Relaxed structures: Pm-3m KMgF3(110) on Pnma GdScO3(001)

2 cells of KMgF3(110) on 1 of GdScO3(001), with [1-10] along [100]; the film is strained by +2.8% and +0.1% in the plane and −0.8% along its normal. The learned potential PET-MAD placed the film on the substrate, for up to three pairs of terminations. DFT then relaxed up to 6 Å on each side of the interface, with the rest of the substrate held and the rest of the film rigid, and the same atoms of each slab alone.

The interface (42 F, 14 Gd, 14 K, 14 Mg, 42 O and 14 Sc atoms), relaxed in r2SCAN+rVV10:
140
Lattice="5.7402 0 0 0 7.9097 0 0 0 51.2" pbc="T T F"
O 2.095 0.186 6.78
O 2.091 3.765 6.774
O 0.332 5.931 7.034
Gd 3.09 1.98 7.505
Sc 0.225 3.996 7.55
Gd 2.606 5.934 7.554
Sc 0.225 7.867 7.556
O 5.368 1.976 7.826
O 4.079 4.5 8.619
O 4.083 7.359 8.621
O 1.089 4.39 9.307
O 1.095 7.461 9.306
O 2.531 1.977 9.576
Gd 5.375 5.927 10.087
Sc 2.909 3.97 10.249
Sc 2.911 7.892 10.249
Gd 0.374 1.979 10.362
O 3.208 5.932 10.954
O 4.622 0.579 11.292
O 4.623 3.38 11.291
O 1.757 0.512 11.906
O 1.757 3.443 11.906
O 0.299 5.932 12.267
Gd 3.228 1.977 12.848
Sc 0 0 12.947
Sc 0 3.955 12.947
Gd 2.512 5.932 13.047
O 5.441 1.977 13.627
O 3.983 4.467 13.988
O 3.983 7.398 13.988
O 1.113 4.467 14.632
O 1.113 7.398 14.632
O 2.571 1.977 14.993
Gd 5.382 5.932 15.573
Sc 2.87 0 15.673
Sc 2.87 3.955 15.673
Gd 0.358 1.977 15.773
O 3.169 5.932 16.353
O 4.627 0.512 16.714
O 4.627 3.443 16.714
O 1.757 0.512 17.358
O 1.757 3.443 17.358
O 0.299 5.932 17.719
Gd 3.228 1.977 18.299
Sc 0 0 18.399
Sc 0 3.955 18.399
Gd 2.512 5.932 18.498
O 5.441 1.977 19.079
O 3.983 4.467 19.439
O 3.983 7.398 19.439
O 1.119 4.482 20.068
O 1.118 7.382 20.068
O 2.57 1.977 20.448
Gd 5.373 5.932 21.02
Sc 2.85 0 21.107
Sc 2.85 3.954 21.106
Gd 0.368 1.977 21.253
O 3.17 5.932 21.814
O 4.627 0.456 22.104
O 4.627 3.498 22.104
O 1.741 0.508 22.778
O 1.741 3.445 22.779
O 0.311 5.931 23.241
Sc 5.666 0.012 23.791
Gd 3.235 1.977 23.765
Sc 5.666 3.941 23.791
Gd 2.599 5.931 23.938
O 5.476 1.977 24.248
O 3.87 4.225 24.828
O 3.87 7.637 24.828
F 1.244 4.352 25.409
F 1.244 7.51 25.408
F 2.754 1.976 26.196
Mg 2.848 3.99 26.548
Mg 2.849 7.872 26.548
K 0.041 1.976 26.737
K 5.493 5.931 26.698
F 2.837 5.931 26.838
F 4.301 0.113 27.946
F 4.301 3.841 27.946
F 1.465 0.109 28.046
F 1.465 3.844 28.046
Mg 5.724 0.012 29.391
K 2.859 1.976 29.417
Mg 5.724 3.941 29.391
K 2.821 5.931 29.423
F 5.701 5.932 29.35
F 5.706 1.977 29.478
F 1.399 3.974 30.805
F 4.27 3.972 30.771
F 1.399 7.889 30.805
F 4.27 7.891 30.771
F 2.848 1.977 32.183
K 5.718 1.977 32.183
Mg 2.848 3.954 32.183
F 2.848 5.931 32.183
K 5.718 5.931 32.183
Mg 2.848 7.909 32.183
F 1.413 3.954 33.568
F 4.283 3.954 33.568
F 1.413 7.909 33.568
F 4.283 7.909 33.568
K 2.848 1.977 34.953
F 5.718 1.977 34.953
Mg 5.718 3.954 34.953
K 2.848 5.931 34.953
F 5.718 5.931 34.953
Mg 5.718 7.909 34.953
F 1.413 3.954 36.337
F 4.283 3.954 36.337
F 1.413 7.909 36.337
F 4.283 7.909 36.337
F 2.848 1.977 37.722
K 5.718 1.977 37.722
Mg 2.848 3.954 37.722
F 2.848 5.931 37.722
K 5.718 5.931 37.722
Mg 2.848 7.909 37.722
F 1.413 3.954 39.107
F 4.283 3.954 39.107
F 1.413 7.909 39.107
F 4.283 7.909 39.107
Mg 5.727 0 40.512
K 2.891 1.976 40.481
F 5.706 1.977 40.508
Mg 5.727 3.954 40.512
K 2.891 5.93 40.481
F 5.706 5.931 40.508
F 1.511 -0.001 41.761
F 1.511 3.954 41.761
F 4.403 0 42.035
F 4.403 3.955 42.035
Mg 2.787 0 43.201
Mg 2.787 3.955 43.201
F 3.084 1.978 43.313
F 3.084 5.933 43.313
K 0.124 1.98 43.461
K 0.124 5.935 43.461
F 1.408 0.001 44.467
F 1.408 3.956 44.467

The strained slab of Pm-3m KMgF3(110) alone (42 F, 14 K and 14 Mg atoms), relaxed in r2SCAN+rVV10:
70
Lattice="5.7402 0 0 0 7.9097 0 0 0 33.6" pbc="T T F"
F 1.408 3.949 7.297
F 1.408 7.905 7.297
K 0.131 1.972 8.272
K 0.13 5.927 8.268
F 3.076 5.927 8.45
F 3.077 1.972 8.452
Mg 2.794 3.95 8.546
Mg 2.794 7.905 8.546
F 4.425 3.95 9.688
F 4.425 7.904 9.689
F 1.54 3.95 10.006
F 1.54 7.904 10.006
F 5.714 1.972 11.231
Mg 5.734 3.949 11.226
F 5.714 5.927 11.233
Mg 5.734 7.904 11.226
K 2.891 1.972 11.267
K 2.891 5.926 11.267
F 4.258 3.949 12.588
F 4.258 7.904 12.588
F 1.383 3.949 12.678
F 1.384 7.904 12.678
F 2.853 1.971 14.026
K 5.723 1.971 14.026
Mg 2.853 3.949 14.026
F 2.853 5.926 14.026
K 5.723 5.926 14.026
Mg 2.853 7.903 14.026
F 1.418 3.949 15.41
F 4.288 3.949 15.41
F 1.418 7.903 15.41
F 4.288 7.903 15.41
K 2.853 1.971 16.795
F 5.723 1.971 16.795
Mg 5.723 3.949 16.795
K 2.853 5.926 16.795
F 5.723 5.926 16.795
Mg 5.723 7.903 16.795
F 1.418 3.949 18.18
F 4.288 3.949 18.18
F 1.418 7.903 18.18
F 4.288 7.903 18.18
F 2.853 1.971 19.565
K 5.723 1.971 19.565
Mg 2.853 3.949 19.565
F 2.853 5.926 19.565
K 5.723 5.926 19.565
Mg 2.853 7.903 19.565
F 1.418 3.949 20.95
F 4.288 3.949 20.95
F 1.418 7.903 20.95
F 4.288 7.903 20.95
K 2.896 1.97 22.324
K 2.896 5.925 22.324
F 5.711 1.971 22.351
Mg 5.732 3.949 22.355
F 5.711 5.926 22.351
Mg 5.732 7.904 22.355
F 1.517 3.949 23.604
F 1.517 7.904 23.604
F 4.409 3.95 23.877
F 4.409 7.904 23.877
Mg 2.792 3.95 25.044
Mg 2.792 7.905 25.044
F 3.09 1.973 25.156
F 3.09 5.928 25.156
K 0.13 1.974 25.303
K 0.13 5.929 25.303
F 1.414 3.951 26.309
F 1.414 7.906 26.309
